Relaxed structures: Ni(111) on BaWO4(001) (scheelite structure)

The metal film is strained to fit the substrate, and the learned potential PET-MAD placed it. DFT then relaxed the substrate's upper half and the film's two nearest planes, with the rest of the film rigid.

The substrate's slab alone (12 Ba, 48 O and 12 W atoms), relaxed in r2SCAN+rVV10:
72
Lattice="5.6148 5.6148 0 -11.2295 5.6148 0 0 0 30.533" pbc="T T F"
O -0.798 1.609 5.5
O -4.819 4.017 5.501
O 0.796 4.017 5.501
O -6.413 7.224 5.5
O -0.798 7.224 5.5
O -4.819 9.631 5.501
Ba -8.418 5.615 6.404
Ba -2.804 5.615 6.404
Ba 2.811 5.615 6.404
W -5.612 2.81 6.517
W 0.002 2.81 6.517
W -5.612 8.425 6.517
O 1.304 1.982 7.453
O -6.909 3.636 7.463
O -1.294 3.636 7.463
O -4.311 7.596 7.453
O 1.304 7.596 7.453
O -6.909 9.251 7.463
O -1.289 0.741 8.534
O -4.32 4.875 8.536
O 1.295 4.875 8.536
O -6.903 6.356 8.534
O -1.289 6.356 8.534
O -4.32 10.49 8.536
Ba -2.807 2.807 9.549
Ba 2.808 2.807 9.549
W -11.228 5.614 9.524
W -5.613 5.614 9.524
W 0.001 5.614 9.524
Ba -2.807 8.421 9.549
O 0.719 1.291 10.527
O -6.333 4.324 10.527
O -0.719 4.324 10.527
O -4.896 6.906 10.527
O 0.719 6.906 10.527
O -6.333 9.938 10.527
O -2.091 1.269 11.713
O -3.524 4.349 11.711
O 2.091 4.349 11.711
O -7.705 6.884 11.713
O -2.091 6.884 11.713
O -3.524 9.963 11.711
Ba -5.614 2.808 12.667
Ba 0.001 2.808 12.667
W -8.421 5.615 12.736
W -2.806 5.615 12.736
W 2.808 5.615 12.736
Ba -5.614 8.423 12.667
O -7.122 4.859 13.71
O -1.507 4.859 13.71
O 4.108 4.859 13.71
O -9.717 6.375 13.712
O -4.102 6.375 13.712
O 1.513 6.375 13.712
O -4.097 3.65 14.749
O 1.518 3.65 14.749
O -4.097 9.265 14.749
O -1.509 1.973 14.759
O -7.124 7.587 14.759
O -1.509 7.587 14.759
W -2.806 2.813 15.693
W 2.809 2.813 15.693
W -2.806 8.428 15.693
Ba 0.003 0.002 15.827
Ba -5.612 5.617 15.827
Ba 0.003 5.617 15.827
O -7.621 4.01 16.714
O -2.006 4.01 16.714
O 3.608 4.01 16.714
O -9.227 7.237 16.715
O -3.612 7.237 16.715
O 2.002 7.237 16.715

The strained film alone (80 Ni atoms), relaxed in r2SCAN+rVV10:
80
Lattice="5.6148 5.6148 0 -11.2295 5.6148 0 0 0 30.533" pbc="T T F"
Ni -0.852 1.045 18.854
Ni 1.394 1.607 18.854
Ni -2.536 2.73 18.854
Ni -0.291 3.291 18.854
Ni -6.467 3.853 18.854
Ni 1.955 3.853 18.854
Ni -4.221 4.414 18.854
Ni 4.201 4.414 18.854
Ni -1.975 4.976 18.854
Ni -8.151 5.537 18.854
Ni 0.271 5.537 18.854
Ni -5.905 6.099 18.854
Ni 2.517 6.099 18.854
Ni -3.659 6.66 18.854
Ni -1.413 7.221 18.854
Ni -7.59 7.783 18.854
Ni 0.832 7.783 18.854
Ni -5.344 8.344 18.854
Ni -3.098 8.906 18.854
Ni -4.782 10.59 18.854
Ni -2.145 1.438 20.895
Ni 0.101 1.999 20.895
Ni 2.347 2.561 20.895
Ni -3.829 3.122 20.895
Ni -1.583 3.684 20.895
Ni -7.76 4.245 20.895
Ni 0.662 4.245 20.895
Ni -5.514 4.807 20.895
Ni 2.908 4.807 20.895
Ni -3.268 5.368 20.895
Ni 5.154 5.368 20.895
Ni -9.444 5.93 20.895
Ni -1.022 5.93 20.895
Ni -7.198 6.491 20.895
Ni 1.224 6.491 20.895
Ni -4.952 7.053 20.895
Ni -2.706 7.614 20.895
Ni -0.46 8.176 20.895
Ni -6.637 8.737 20.895
Ni -4.391 9.299 20.895
Ni 0.493 0.708 22.935
Ni -3.438 1.831 22.935
Ni -1.192 2.392 22.935
Ni 1.054 2.953 22.935
Ni -5.122 3.515 22.935
Ni 3.3 3.515 22.935
Ni -2.876 4.076 22.935
Ni -9.052 4.638 22.935
Ni -0.63 4.638 22.935
Ni -6.806 5.199 22.935
Ni 1.616 5.199 22.935
Ni -4.561 5.761 22.935
Ni 3.862 5.761 22.935
Ni -2.315 6.322 22.935
Ni -8.491 6.884 22.935
Ni -0.069 6.884 22.935
Ni -6.245 7.445 22.935
Ni -3.999 8.007 22.935
Ni -1.753 8.568 22.935
Ni -5.683 9.691 22.935
Ni -0.817 1.082 24.937
Ni 1.429 1.643 24.937
Ni -2.502 2.766 24.937
Ni -0.256 3.328 24.937
Ni -6.432 3.889 24.937
Ni 1.99 3.889 24.937
Ni -4.186 4.451 24.937
Ni 4.236 4.451 24.937
Ni -1.94 5.012 24.937
Ni -8.117 5.574 24.937
Ni 0.306 5.574 24.937
Ni -5.871 6.135 24.937
Ni 2.552 6.135 24.937
Ni -3.625 6.697 24.937
Ni -1.379 7.258 24.937
Ni -7.555 7.82 24.937
Ni 0.867 7.82 24.937
Ni -5.309 8.381 24.937
Ni -3.063 8.943 24.937
Ni -4.748 10.627 24.937
